Relaxed structures: amorphous SiO2/HfO2 with an oxide layer of 75% Cs and 25% P

Each slab has the added oxide between SiO2 below and HfO2 above. Learned potentials melted, quenched and relaxed it. DFT then relaxed only its middle, for up to 12 steps.

A slab (Cs6Hf24O104P2Si24), relaxed in r2SCAN:
160
Lattice="10.5 0 0 0 10.5 0 0 0 30" pbc="T T F"
O 8.869 8.301 5.031
O 10.175 5.834 5.153
O 0.759 0.532 5.289
O 0.396 3.266 5.334
O 6.502 7.397 5.279
O 6.655 10.052 5.281
O 6.299 2.237 5.418
O 8.28 4 5.433
O 0.887 8.255 5.593
Si 10.03 7.358 5.719
Si 7.415 8.677 5.676
Si 9.808 4.388 5.827
O 5.803 4.938 5.83
Si 6.811 3.659 6.024
Si 0.844 1.93 6.139
Si 6.358 0.833 6.262
Si 0.954 9.727 6.274
Si 6.037 6.415 6.474
O 2.39 1.992 6.702
O 2.43 9.941 6.942
O 4.859 0.7 6.979
O 4.779 7.23 7.116
O 7.738 0.859 7.161
O 10.222 1.77 7.339
O 9.678 7.114 7.282
O 7.6 8.695 7.318
O 10.159 9.803 7.296
Si 3.263 0.778 7.413
O 9.866 4.404 7.442
O 6.827 3.411 7.621
O 7.197 6.24 7.632
Si 9.21 0.554 7.808
Si 8.287 7.394 8.051
O 2.878 5.903 8.183
O 4.265 3.652 8.44
Si 3.914 7.117 8.459
O 1.563 3.837 8.793
Si 5.821 3.373 8.859
Si 10.455 4.032 8.878
O 3.117 0.94 9.027
Si 2.996 4.508 8.989
O 3.025 8.346 9.026
O 8.936 0.293 9.384
O 5.953 1.925 9.552
O 8.609 7.596 9.608
O 10.04 2.704 9.715
O 4.887 6.724 9.703
O 6.34 4.466 9.916
O 9.881 5.191 9.864
O 0.723 8.038 10.329
Si 2.3 8.368 10.494
Si 2.899 0.852 10.638
O 3.286 4.825 10.567
Si 9.681 7.872 10.819
Si 8.668 0.213 10.99
Si 4.168 6.12 11.044
Si 5.87 1.566 11.135
O 1.715 1.889 11.129
O 2.409 9.867 11.068
Si 0.16 2.406 11.196
O 7.105 0.521 11.382
O 4.339 1.068 11.378
Si 6.444 4.444 11.529
Si 9.513 5.081 11.457
O 3.101 7.298 11.475
O 9.106 9.23 11.5
O 9.665 1.256 11.758
O 7.98 4.766 11.891
O 9.709 6.64 11.9
O 6.08 2.933 12.007
O 10.466 3.842 11.999
O 5.353 5.58 12.033
Cs 6.839 7.641 14.451
Cs 2.249 9.09 14.645
O 5.105 9.845 15.323
Cs 0.642 4.853 15.569
O 1.769 7.166 16.307
O 4.652 7.584 16.323
O 8.166 6.497 16.437
Cs 6.765 1.732 16.75
P 4.832 9.128 16.661
Cs 2.754 1.838 16.9
O 3.505 9.633 17.242
O 6.81 4.517 17.366
O 2.989 4.662 17.353
P 8.018 5.458 17.515
Hf 3.176 6.612 17.474
O 9.37 4.692 17.61
O 6.074 9.276 17.57
Cs 9.914 9.369 17.706
O 7.773 6.023 18.972
O 3.731 7.768 19.028
O 1.546 0.52 19.063
O 7.825 0.749 19.113
O 4.669 2.93 19.089
O 1.1 3.134 19.091
O 1.329 5.677 19.239
O 4.614 5.485 19.296
O 4.67 0.067 19.512
O 8.184 3.448 19.527
Hf 2.908 4.212 19.494
Hf 6.26 4.21 19.598
Hf 10.069 4.343 19.604
O 1.033 8.437 19.614
Hf 6.625 9.725 19.616
Hf 2.778 9.535 19.672
O 8.351 8.595 19.826
Hf 1.094 1.607 20.724
Hf 4.615 1.631 20.796
Hf 8.229 1.786 20.823
Hf 4.497 6.907 20.798
Hf 1.292 6.966 20.818
Hf 7.919 7.014 20.813
O 6.113 8.085 20.789
O 2.886 2.79 20.933
O 9.821 5.933 21.04
O 6.293 2.819 21.05
O 10.026 3.003 21.086
O 9.873 0.489 21.244
O 2.877 5.518 21.237
O 6.384 5.561 21.217
O 2.799 0.314 21.307
O 6.496 0.331 21.314
O 2.942 8.142 21.303
O 1.113 1.514 22.925
O 4.616 1.509 22.924
O 8.121 1.513 22.928
O 1.116 6.764 22.937
O 4.618 6.759 22.933
O 8.124 6.762 22.932
O 1.12 4.237 23.132
O 4.616 4.233 23.122
O 8.121 4.236 23.127
O 1.12 9.484 23.124
O 4.621 9.482 23.119
O 8.124 9.484 23.122
Hf 2.871 0.099 23.404
Hf 6.372 0.1 23.407
Hf 9.872 0.103 23.41
Hf 2.869 5.351 23.42
Hf 6.369 5.35 23.413
Hf 9.87 5.353 23.421
Hf 1.118 2.761 24.515
Hf 4.617 2.761 24.51
Hf 8.119 2.764 24.514
Hf 1.121 8.018 24.519
Hf 4.622 8.015 24.514
Hf 8.123 8.016 24.515
O 2.866 1.468 24.875
O 6.368 1.469 24.88
O 9.868 1.471 24.885
O 2.87 3.91 24.947
O 6.365 3.91 24.937
O 9.868 3.913 24.947
O 2.871 6.722 24.891
O 6.374 6.72 24.885
O 9.87 6.723 24.895
O 2.874 9.165 24.938
O 6.372 9.162 24.936
O 9.872 9.167 24.942

A slab (Cs6Hf24O104P2Si24), relaxed in r2SCAN:
160
Lattice="10.5 0 0 0 10.5 0 0 0 30" pbc="T T F"
O 4.819 0.511 5.047
O 2.461 5.691 5.21
O 5.513 8.206 5.199
O 1.726 8.403 5.314
O 7.354 10.024 5.314
O 10.147 10.12 5.287
O 2.208 0.648 5.375
O 3.628 3.132 5.401
O 5.112 5.533 5.387
O 7.657 6.452 5.352
O 10.402 6.494 5.581
Si 5.764 9.775 5.642
Si 3.611 1.467 5.723
Si 3.704 4.766 5.813
Si 6.106 6.777 5.79
Si 1.471 6.856 5.848
Si 1.202 9.896 5.793
Si 8.765 9.824 6.131
Si 8.962 6.721 6.322
O 8.879 8.307 6.727
O 5.441 9.821 7.249
O 8.666 0.412 7.321
O 3.866 1.414 7.324
O 3.632 4.993 7.434
O 6.324 6.992 7.396
O 1.096 9.805 7.398
O 8.414 3.063 7.469
O 1.766 6.825 7.457
O 8.94 5.704 7.602
Si 5.03 0.634 8.14
Si 7.987 1.631 8.118
O 6.371 1.542 8.191
Si 3.048 6.274 8.278
Si 8.961 4.293 8.399
O 4.09 7.516 8.477
O 0.04 3.918 8.759
Si 5.651 7.106 8.88
Si 1.276 10.097 8.999
O 1.997 1.029 9.299
O 4.5 0.425 9.637
O 7.904 4.384 9.606
O 2.569 5.488 9.596
O 8.242 1.439 9.684
O 3.749 3.009 9.73
O 2.166 8.94 9.739
O 5.153 5.912 9.927
O 6.705 7.791 9.928
O 10.425 10.152 9.909
Si 3.335 1.475 10.11
Si 0.27 3.742 10.415
Si 3.088 4.248 10.519
O 10.271 2.294 10.861
Si 8.799 1.731 11.135
O 1.688 3.78 11.124
Si 8.213 4.489 11.191
O 9.82 4.81 11.228
Si 2.192 8.517 11.318
Si 4.389 6.326 11.353
O 2.974 7.123 11.464
Si 7.001 7.332 11.544
Si 10.423 10.086 11.561
O 3.246 1.481 11.702
O 7.965 2.983 11.841
O 3.974 4.81 11.783
O 7.421 5.719 11.79
O 0.6 8.573 11.81
O 8.987 0.335 11.95
O 5.453 7.188 12.198
O 7.927 8.278 12.339
O 3.041 9.504 12.265
O 0.944 0.489 12.45
Si 2.549 0.493 12.818
Cs 5.94 10.036 13.724
Cs 9.958 6.649 13.967
O 3.022 0.8 14.259
Cs 4.875 5.066 15.088
O 8.609 5.214 15.926
Cs 8.243 2.126 16.649
O 2.543 6.147 16.653
O 6.697 10.029 16.678
Cs 2.941 1.055 16.996
O 8.121 7.941 17.212
O 6.487 4.311 17.542
Hf 7.815 5.796 17.497
O 5.728 7.772 17.522
P 6.883 8.806 17.518
O 3.859 4.386 17.884
Cs 0.413 7.903 17.891
P 2.951 5.596 17.976
O 1.691 5.343 18.929
O 9.185 5.396 18.926
O 3.652 6.623 18.95
O 6.889 9.248 19.086
O 9.403 9.925 19.192
O 1.708 9.974 19.249
O 4.319 2.241 19.297
O 6.798 2.224 19.34
O 9.516 2.44 19.318
Hf 5.583 3.94 19.322
O 1.505 2.486 19.406
O 4.37 9.489 19.435
O 6.551 5.986 19.479
Hf 0.134 4.085 19.728
Hf 5.384 7.699 19.73
Hf 0.226 0.753 19.841
Hf 5.427 0.659 19.876
O 3.975 4.371 20.698
Hf 2.933 2.541 20.847
O 9.199 7.578 20.796
Hf 8.339 9.373 20.819
Hf 2.785 9.463 20.847
Hf 8.124 2.408 20.908
Hf 8.106 5.95 20.879
Hf 2.719 6.072 20.908
O 6.719 4.06 21.206
O 9.278 4.21 21.203
O 4.048 7.612 21.195
O 1.542 7.713 21.248
O 6.796 0.58 21.314
O 4.016 0.748 21.256
O 9.326 0.72 21.337
O 1.461 4.278 21.324
O 6.727 7.813 21.304
O 1.523 0.721 21.41
O 2.645 2.448 22.98
O 7.898 2.449 22.998
O 2.64 5.947 22.98
O 7.893 5.952 22.997
O 2.646 9.461 22.981
O 7.901 9.458 22.998
O 0.115 2.449 23.184
O 5.372 2.451 23.19
O 0.113 5.948 23.181
O 5.367 5.953 23.184
O 0.118 9.45 23.186
O 5.373 9.454 23.189
Hf 1.233 0.701 23.466
Hf 6.487 0.702 23.483
Hf 1.229 4.199 23.464
Hf 6.483 4.201 23.48
Hf 1.228 7.699 23.462
Hf 6.482 7.702 23.481
Hf 9.149 2.446 24.581
Hf 3.892 2.45 24.571
Hf 9.147 5.947 24.58
Hf 3.891 5.95 24.568
Hf 9.152 9.449 24.581
Hf 3.895 9.454 24.569
O 2.602 0.705 24.942
O 2.598 4.202 24.937
O 2.599 7.703 24.932
O 5.042 0.701 25.003
O 7.856 0.701 24.96
O 10.299 0.698 25.001
O 5.038 4.203 24.998
O 7.851 4.2 24.954
O 10.294 4.198 24.999
O 5.037 7.701 25
O 7.852 7.701 24.954
O 10.295 7.695 24.996

A slab (Cs6Hf24O104P2Si24), relaxed in r2SCAN:
160
Lattice="10.5 0 0 0 10.5 0 0 0 30" pbc="T T F"
O 3.032 5.545 5.113
O 1.016 7.548 5.148
O 3.666 2.724 5.19
O 10.329 9.98 5.338
O 8.821 7.913 5.414
O 6.169 8.656 5.538
O 4.324 0.111 5.574
O 1.853 0.997 5.721
O 9.912 2.078 5.834
O 6.963 6.157 5.778
Si 2.386 6.914 5.795
O 3.54 8.05 5.776
Si 10.304 8.427 5.816
Si 3.625 4.202 5.879
Si 3.38 1.358 6.042
Si 7.364 7.682 6.082
Si 4.714 9.126 6.119
Si 0.332 0.782 6.157
O 5.187 4.408 6.247
O 7.902 3.769 6.266
O 10.488 4.592 6.558
Si 6.7 4.818 6.624
Si 9.413 3.357 6.702
O 2.556 3.998 7.103
O 1.871 6.428 7.279
O 10.494 8.426 7.447
Si 1.29 4.928 7.515
O 3.558 1.579 7.648
O 7.48 7.823 7.681
O 4.841 9.188 7.721
O 0.295 0.471 7.76
O 6.757 5.049 8.235
O 9.469 2.91 8.262
Si 10.331 9.633 8.536
O 4.723 3.605 8.863
O 8.777 9.802 8.939
Si 4.112 2.114 9.046
O 0.836 4.68 9.026
Si 7.817 8.497 9.08
Si 5.123 9.797 9.193
O 5.22 0.914 9.383
Si 6.061 4.231 9.536
Si 10.088 3.75 9.562
O 6.482 9.088 9.764
O 8.696 7.418 9.885
O 0.737 9.355 9.859
O 2.907 2.112 10.12
O 3.936 9.29 10.15
O 7.022 3.287 10.31
O 9.261 4.873 10.435
O 0.269 2.683 10.554
O 5.136 5.116 10.613
Si 8.639 6.254 11.006
Si 1.719 2.221 11.257
Si 1.066 9.643 11.438
Cs 8.181 1.125 11.502
O 7.131 6.29 11.518
O 1.37 0.686 11.691
Cs 1.819 5.816 11.71
O 4.488 7.234 11.748
Si 3.962 8.752 11.67
Si 5.581 6.039 11.827
O 2.357 8.801 12.002
O 9.487 6.804 12.286
O 10.232 9.277 12.282
O 2.144 3.108 12.47
O 4.995 9.568 12.602
O 7.656 8.777 12.742
Si 9.178 8.259 12.994
Cs 4.967 2.416 13.131
O 5.514 5.491 13.357
Si 6.296 9.227 13.633
O 6.539 0.061 14.391
O 5.858 7.864 14.449
O 9.407 8.221 14.582
Si 6.11 6.269 14.711
O 1.361 7.61 14.739
O 7.613 5.902 15.037
Cs 1.856 4.617 15.298
P 0.099 7.712 15.534
O 5.113 5.763 15.935
Cs 3.018 0.166 16.047
O 4.414 3.341 16
O 10.142 6.361 16.114
Cs 7.482 1.23 16.727
O 9.948 3.612 16.663
O 6.763 4.054 16.735
P 5.267 4.362 16.704
O 0.09 8.747 16.661
Hf 8.58 5.156 16.768
O 8.097 6.68 18.117
O 4.745 4.575 18.16
O 4.781 1.748 18.346
O 1.752 1.933 18.375
O 1.726 4.468 18.5
O 1.819 7.223 18.522
O 5.219 9.574 18.541
Hf 0.057 3.286 18.596
O 8.738 4.268 18.643
O 5.152 7.109 18.588
O 8.648 9.403 18.623
O 1.821 9.7 18.565
Hf 0.116 8.474 18.733
Hf 3.386 2.999 18.91
Hf 6.862 8.239 18.937
Hf 3.499 8.298 19.064
O 10.157 1.562 19.668
O 7.054 1.464 19.784
Hf 5.216 0.598 19.936
O 10.266 6.867 19.924
Hf 1.641 0.57 20.021
Hf 1.638 5.791 20.031
Hf 8.582 0.339 20.116
Hf 8.527 5.625 20.064
Hf 5.206 5.67 20.091
O 3.349 1.674 20.429
O 6.933 6.945 20.42
O 3.494 4.37 20.479
O 10.498 4.363 20.483
O 6.812 4.454 20.529
O 3.426 6.88 20.453
O 0.032 9.624 20.485
O 3.43 9.654 20.533
O 6.884 9.553 20.551
O 1.661 0.288 22.178
O 5.169 0.29 22.173
O 8.672 0.285 22.182
O 1.658 5.536 22.178
O 5.167 5.535 22.175
O 8.663 5.535 22.178
O 1.662 3.011 22.367
O 5.165 3.014 22.368
O 8.662 3.007 22.367
O 1.666 8.264 22.37
O 5.17 8.265 22.358
O 8.672 8.26 22.37
Hf 3.413 4.132 22.66
Hf 6.916 4.132 22.662
Hf 10.411 4.13 22.66
Hf 3.419 9.383 22.656
Hf 6.923 9.383 22.657
Hf 10.419 9.383 22.667
Hf 1.664 1.547 23.759
Hf 5.166 1.548 23.757
Hf 8.665 1.546 23.763
Hf 1.663 6.797 23.759
Hf 5.166 6.8 23.752
Hf 8.665 6.795 23.76
O 3.421 0.259 24.124
O 6.917 0.26 24.126
O 10.419 0.258 24.139
O 3.414 5.511 24.124
O 6.916 5.51 24.13
O 10.413 5.506 24.13
O 3.413 2.7 24.187
O 6.914 2.701 24.191
O 10.413 2.699 24.188
O 10.416 7.948 24.195
O 3.419 7.95 24.181
O 6.914 7.951 24.182

A slab (Cs6Hf24O104P2Si24), relaxed in r2SCAN:
160
Lattice="10.5 0 0 0 10.5 0 0 0 31" pbc="T T F"
O 9.397 2.346 5.481
O 0.727 4.237 5.514
O 8.346 4.826 5.488
Si 9.644 3.925 5.883
O 1.41 1.772 5.951
O 10.32 10.194 5.972
O 6.551 6.678 6.094
O 3.377 3.662 6.158
Si 10.37 1.303 6.267
Si 1.814 3.294 6.361
O 2.364 9.515 6.476
Si 7.235 5.285 6.604
O 6.019 4.172 6.75
O 4.699 8.564 6.7
Si 0.819 9.331 6.927
O 4.219 6.012 7.019
Si 4.443 4.417 7.142
Si 5.361 7.169 7.087
O 0.429 7.787 7.255
O 9.6 4.135 7.47
Si 3.451 9.07 7.604
O 9.992 1.498 7.848
O 1.483 3.366 7.959
O 7.773 5.666 8.114
O 2.749 7.837 8.442
O 0.869 9.965 8.427
Si 0.24 4.218 8.588
Si 1.226 7.245 8.603
O 5.928 7.349 8.614
O 4.053 10.207 8.607
O 4.112 3.984 8.667
O 0.948 5.666 8.7
Si 10.428 0.563 9.102
Si 7.167 6.584 9.336
O 8.975 0.035 9.636
O 9.955 3.554 9.833
O 0.668 7.735 10.028
O 8.201 7.627 10.08
Si 4.554 10.262 10.14
O 6.163 0.212 10.235
Si 3.637 4.356 10.169
O 0.877 1.177 10.314
O 3.396 5.979 10.384
O 2.39 3.355 10.507
O 6.515 5.771 10.573
Si 7.75 0.37 10.667
O 3.581 0.907 10.736
O 4.26 8.769 10.759
Si 2.24 1.805 11.027
O 8.132 1.904 11.155
Si 9.193 3.172 11.218
O 4.8 3.877 11.184
Si 3.673 7.333 11.326
Si 0.73 7.23 11.571
Si 8.409 8.139 11.638
O 7.939 9.707 11.818
O 8.613 4.564 11.866
O 0.499 5.672 11.875
Si 6.299 6.13 12.148
O 2.241 7.651 12.054
O 9.942 8.058 12.181
O 4.851 6.869 12.339
O 10.345 3.061 12.382
O 7.453 7.201 12.583
O 2.246 1.797 12.658
Si 4.883 3.83 12.795
Si 10.045 4.685 12.819
O 6.122 4.835 13.147
O 4.903 2.265 13.323
O 3.424 4.105 13.522
Si 3.237 2.436 13.831
O 9.981 5.024 14.317
Cs 7.16 1.149 14.803
Cs 0.414 0.632 15.101
O 2.886 1.942 15.274
Cs 7.943 6.425 15.863
O 7.697 3.556 16.714
Cs 0.607 4.194 16.903
Cs 4.63 4.35 16.886
O 0.985 8.959 16.889
Cs 4.167 9.079 16.924
O 6.513 1.562 17.679
O 5.927 6.863 17.688
O 9.124 1.784 17.779
P 7.747 2.508 17.785
O 2.149 6.891 17.751
O 10.065 7.013 17.752
P 0.893 7.798 17.816
O 7.593 2.988 19.289
O 0.903 8.181 19.38
O 4.251 0.238 19.484
O 0.902 0.293 19.536
O 4.26 5.463 19.485
O 7.888 5.546 19.465
O 4.26 2.735 19.563
O 0.912 2.788 19.577
Hf 6.085 6.772 19.565
O 4.246 8.001 19.608
O 7.865 8.087 19.605
O 7.84 0.451 19.75
O 0.798 5.611 19.685
Hf 5.959 1.39 19.854
Hf 9.704 1.377 19.873
Hf 2.66 6.621 19.9
Hf 9.475 6.693 19.881
Hf 2.587 1.452 20.018
Hf 0.802 4.149 21.096
Hf 4.356 4.123 21.062
Hf 7.773 4.191 21.062
Hf 4.335 9.31 21.103
Hf 0.855 9.376 21.121
Hf 7.791 9.395 21.105
O 6.07 5.24 21.221
O 5.996 10.494 21.32
O 9.495 2.698 21.413
O 2.602 5.19 21.37
O 9.509 5.234 21.377
O 2.584 10.49 21.423
O 9.653 10.461 21.351
O 6.119 2.689 21.465
O 2.49 7.929 21.518
O 9.682 7.946 21.502
O 6.064 8.008 21.518
O 2.573 2.691 21.577
O 0.815 3.847 23.198
O 4.321 3.843 23.195
O 7.821 3.845 23.196
O 0.813 9.098 23.21
O 4.32 9.095 23.207
O 7.822 9.097 23.209
O 0.822 1.318 23.396
O 4.322 1.316 23.393
O 7.823 1.317 23.396
O 0.823 6.572 23.403
O 4.323 6.569 23.399
O 7.824 6.57 23.401
Hf 2.572 2.432 23.679
Hf 6.074 2.431 23.679
Hf 9.572 2.435 23.681
Hf 2.573 7.684 23.693
Hf 6.075 7.683 23.692
Hf 9.572 7.687 23.696
Hf 0.823 5.096 24.785
Hf 4.323 5.094 24.782
Hf 7.824 5.094 24.784
Hf 4.322 10.35 24.788
Hf 7.823 10.349 24.79
Hf 0.821 10.351 24.791
O 2.572 3.801 25.149
O 2.574 0.997 25.21
O 6.071 0.997 25.21
O 9.573 0.998 25.213
O 6.072 3.8 25.151
O 9.571 3.802 25.156
O 2.576 6.242 25.215
O 6.073 6.241 25.214
O 9.574 6.243 25.217
O 2.57 9.055 25.163
O 6.071 9.054 25.164
O 9.57 9.055 25.171

A slab (Cs6Hf24O104P2Si24), relaxed in r2SCAN:
160
Lattice="10.5 0 0 0 10.5 0 0 0 31" pbc="T T F"
O 6.332 1.3 5.436
O 9.19 0.723 5.456
O 3.861 0.31 5.599
O 1.359 10.039 5.682
O 3.289 8.157 5.862
O 3.444 5.372 6.015
Si 7.74 1.018 6.21
Si 2.856 9.693 6.245
Si 10.483 0.13 6.327
Si 4.929 1.329 6.289
O 4.402 2.863 6.369
Si 3.821 6.833 6.642
O 5.456 6.79 6.659
O 7.414 4.981 6.928
O 1.947 3.514 7.014
Si 3.469 4.04 6.965
O 8.003 7.577 7.025
O 7.447 10.14 6.992
O 0.426 1.409 7.197
O 7.867 2.301 7.197
O 9.841 3.925 7.163
O 9.927 9.384 7.201
Si 6.879 6.454 7.353
Si 0.567 2.962 7.589
Si 8.284 3.799 7.624
Si 8.409 9.022 7.63
O 5.157 0.792 7.823
O 3.045 9.826 7.875
O 3.082 6.84 8.12
O 3.98 4.497 8.47
O 5.314 8.679 8.643
Si 4.472 10.071 8.649
O 6.716 6.516 8.973
O 0.556 2.949 9.207
O 8.104 3.951 9.216
O 8.279 9.181 9.222
Si 3.273 5.825 9.328
Si 5.716 7.502 9.746
O 9.651 7.147 9.869
O 1.728 5.757 9.986
O 4.408 6.638 10.241
O 4.444 10.46 10.207
Si 8.476 8.172 10.462
Si 8.575 3.847 10.745
Si 0.239 6.183 10.683
Si 0.521 2.458 10.773
O 6.837 7.928 10.883
O 3.21 2.149 10.96
O 9.423 2.528 11.148
O 9.659 5.009 11.07
O 0.949 0.954 11.191
Si 4.138 0.932 11.443
O 4.422 4.168 11.528
O 1.4 3.603 11.642
O 7.18 3.864 11.59
O 9.064 8.677 11.869
O 5.476 1.734 12.011
Si 2.985 3.418 11.968
O 0.608 6.948 12.042
Si 5.747 3.37 12.155
O 3.221 0.124 12.505
Si 1.523 0.353 12.64
Si 10.322 8.179 12.84
O 0.954 9.346 12.791
O 3.166 3.471 13.601
O 5.746 3.779 13.733
Cs 6.77 7.087 13.684
O 1.262 1.282 13.863
O 4.124 5.967 14.062
Si 4.336 4.457 14.328
O 9.84 7.72 14.26
Cs 2.3 7.785 15.094
Cs 0.362 3.56 15.168
Cs 3.523 0.971 15.658
O 5.402 8.554 15.768
O 4.374 4.072 15.93
Cs 8.854 6.829 16.95
Cs 7.818 0.879 16.985
O 0.368 1.208 16.993
O 5.203 6.383 17.072
P 5.181 7.984 17.132
Si 4.762 4.804 17.344
O 3.797 8.374 17.683
P 0.654 0.179 18.018
O 6.054 4.079 18.002
O 10.207 9.438 17.986
O 9.776 4.341 18.072
O 6.327 8.428 18.076
O 2.135 10.245 18.068
O 3.471 4.638 18.306
O 0.341 0.627 19.508
Hf 3.13 9.146 19.542
O 8.133 2.396 19.744
O 4.854 10.245 19.7
O 4.626 2.381 19.805
Hf 9.73 3.829 19.829
O 8.052 10.254 19.827
Hf 6.411 3.542 19.912
O 8.31 7.771 19.887
O 1.232 8.215 19.935
O 1.236 3.059 20.008
O 4.626 7.746 19.978
Hf 3.132 3.796 20.089
Hf 6.432 8.949 20.132
Hf 9.82 9.234 20.107
O 7.827 4.879 20.45
O 5.035 4.775 20.755
O 10.223 5.543 20.912
O 2.711 0.123 21.01
O 2.651 5.493 21.068
Hf 4.627 1.05 21.33
Hf 1.092 1.438 21.347
Hf 8.127 1.133 21.396
Hf 8.38 6.503 21.391
Hf 1.204 6.84 21.414
Hf 4.49 6.524 21.468
O 9.934 0.032 21.659
O 6.371 10.39 21.683
O 6.412 2.47 21.797
O 9.839 2.569 21.845
O 6.457 7.496 21.774
O 2.966 2.535 21.876
O 2.944 7.873 21.948
O 9.922 7.886 21.894
O 1.167 1.378 23.522
O 4.663 1.379 23.523
O 8.166 1.378 23.523
O 1.167 6.629 23.526
O 4.665 6.628 23.527
O 8.163 6.63 23.527
O 1.164 3.9 23.715
O 4.665 3.9 23.719
O 8.165 3.9 23.717
O 1.165 9.15 23.717
O 8.164 9.15 23.72
O 4.668 9.153 23.716
Hf 2.914 2.782 24.007
Hf 6.415 2.783 24.008
Hf 9.915 2.782 24.007
Hf 2.916 8.033 24.01
Hf 6.414 8.031 24.013
Hf 9.915 8.032 24.011
Hf 1.166 0.117 25.103
Hf 4.666 0.117 25.105
Hf 8.166 0.116 25.106
Hf 1.165 5.366 25.105
Hf 4.664 5.366 25.108
Hf 8.165 5.366 25.106
O 2.914 1.406 25.48
O 6.416 1.401 25.475
O 9.915 1.402 25.476
O 2.912 4.215 25.534
O 6.416 4.211 25.537
O 9.915 4.213 25.534
O 2.915 6.657 25.483
O 6.412 6.652 25.482
O 9.915 6.653 25.48
O 2.916 9.466 25.533
O 6.414 9.46 25.541
O 9.916 9.463 25.538

A slab (Cs6Hf24O104P2Si24), relaxed in r2SCAN:
160
Lattice="10.5 0 0 0 10.5 0 0 0 31" pbc="T T F"
O 3.067 4.83 5.492
O 5.625 4.54 5.612
O 4.667 7.1 5.56
O 2.52 8.545 5.687
O 5.421 1.825 5.872
O 1.335 2.779 5.901
O 0.708 10.421 5.944
Si 4.436 5.567 6.006
O 0.04 7.7 6.021
O 4.965 9.688 6.004
O 9.241 5.176 6.132
Si 4.02 8.399 6.296
O 3.071 0.876 6.393
O 7.597 3.036 6.371
Si 1.106 8.886 6.404
Si 1.522 1.25 6.507
Si 5.995 3.208 6.476
Si 2.011 4.146 6.534
Si 4.64 0.647 6.638
Si 10.241 6.297 6.8
O 1.077 5.396 6.988
Si 8.636 4.002 7.101
O 4.352 5.691 7.627
O 9.753 3.099 7.843
O 2.792 3.655 7.887
O 3.855 8.33 7.926
O 5.402 3.393 8.001
O 1.316 8.785 8.031
O 1.115 1.322 8.052
O 5.012 0.699 8.222
O 9.558 6.74 8.219
O 7.817 4.798 8.258
Si 4.153 4.334 8.485
Si 10.461 2.067 8.86
Si 2.661 8.774 8.948
Si 8.626 5.834 9.187
O 9.396 0.995 9.416
Si 5.375 1.528 9.555
O 6.963 1.856 9.575
O 4.044 2.511 9.827
O 2.821 10.1 9.867
O 4.281 5.016 9.953
O 2.383 7.542 10.025
O 9.61 5.003 10.13
O 7.588 6.68 10.076
O 0.572 2.88 10.152
Si 8.234 1.367 10.48
Si 10.019 3.753 11.039
O 5.217 1.049 11.177
O 8.776 2.705 11.312
O 7.921 0.121 11.413
Si 2.38 10.194 11.448
Si 4.001 2.134 11.458
Si 4.471 5.112 11.538
Si 2.402 7.388 11.638
Si 7.25 6.687 11.668
O 0.81 9.932 11.711
O 5.948 5.694 11.934
O 2.771 1.197 11.968
O 3.31 6.131 12.104
O 6.876 8.195 12.094
O 3.037 8.83 12.145
O 4.249 3.591 12.153
O 0.837 7.29 12.338
O 0.098 4.464 12.38
O 8.569 6.113 12.437
Si 7.762 9.506 12.632
O 9.241 8.815 12.798
Si 0.325 8.946 12.976
Si 10.073 5.885 13.076
Cs 7.081 2.574 13.859
O 7.179 10.132 13.931
O 0.95 9.283 14.349
O 4.304 1.992 14.536
O 10.207 6.019 14.596
Cs 4.71 8.713 14.712
Cs 1.289 1.72 15.162
P 4.582 2.018 16.018
O 5.913 2.682 16.447
Cs 8.61 9.14 16.371
O 4.572 0.528 16.531
O 3.526 2.789 16.87
Cs 8.874 4.254 17.052
O 5.241 5.416 17.207
O 9.848 1.271 17.298
O 5.643 8.568 17.532
Cs 1.664 8.121 17.87
Hf 4.905 3.725 18.248
O 8.002 6.82 18.233
Hf 5.906 6.786 18.439
Hf 5.099 10.322 18.377
P 9.529 1.271 18.774
O 8.02 1.239 19.024
O 5.473 1.77 19.024
O 4.047 6.913 19.258
O 10.176 0.001 19.444
O 6.43 4.671 19.387
O 3.456 10.115 19.358
O 10.098 2.497 19.499
O 3.481 4.116 19.586
O 10.059 5.122 19.801
O 6.444 9.908 19.869
Hf 8.699 6.539 20.06
O 6.747 7.132 20.567
Hf 6.637 1.436 20.677
O 9.602 8.068 20.773
O 2.008 8.264 20.925
Hf 3.327 6.749 21.031
Hf 9.985 3.708 21.15
O 7.98 2.903 21.232
Hf 3.172 9.816 21.311
Hf 10.155 9.81 21.331
O 5.271 2.876 21.427
Hf 6.522 4.469 21.372
O 1.301 2.905 21.502
Hf 3.065 3.674 21.459
Hf 6.406 8.87 21.522
O 4.55 8.243 21.689
O 8.308 0.049 21.806
O 1.94 5.436 21.751
O 8.41 5.383 21.826
O 1.437 0.191 21.889
O 5.124 0.218 21.857
O 4.774 5.452 21.895
O 3.19 4.223 23.512
O 6.69 4.224 23.511
O 10.193 4.225 23.511
O 3.19 9.473 23.51
O 6.692 9.474 23.508
O 10.192 9.475 23.509
O 3.192 1.501 23.705
O 6.691 1.501 23.703
O 10.193 1.502 23.704
O 3.192 6.75 23.707
O 6.693 6.75 23.703
O 10.193 6.751 23.704
Hf 1.441 0.388 23.994
Hf 4.941 0.388 23.993
Hf 8.442 0.389 23.992
Hf 1.441 5.637 23.996
Hf 4.942 5.637 23.995
Hf 8.442 5.638 23.995
Hf 3.192 2.973 25.095
Hf 6.692 2.973 25.094
Hf 10.193 2.973 25.093
Hf 3.193 8.223 25.095
Hf 6.693 8.223 25.091
Hf 10.192 8.225 25.094
O 1.443 1.826 25.518
O 4.942 1.827 25.518
O 8.441 1.826 25.517
O 1.439 4.268 25.471
O 4.941 4.269 25.47
O 8.442 4.267 25.467
O 1.442 7.077 25.52
O 4.943 7.079 25.517
O 8.442 7.077 25.519
O 1.44 9.518 25.468
O 4.943 9.519 25.467
O 8.44 9.518 25.465
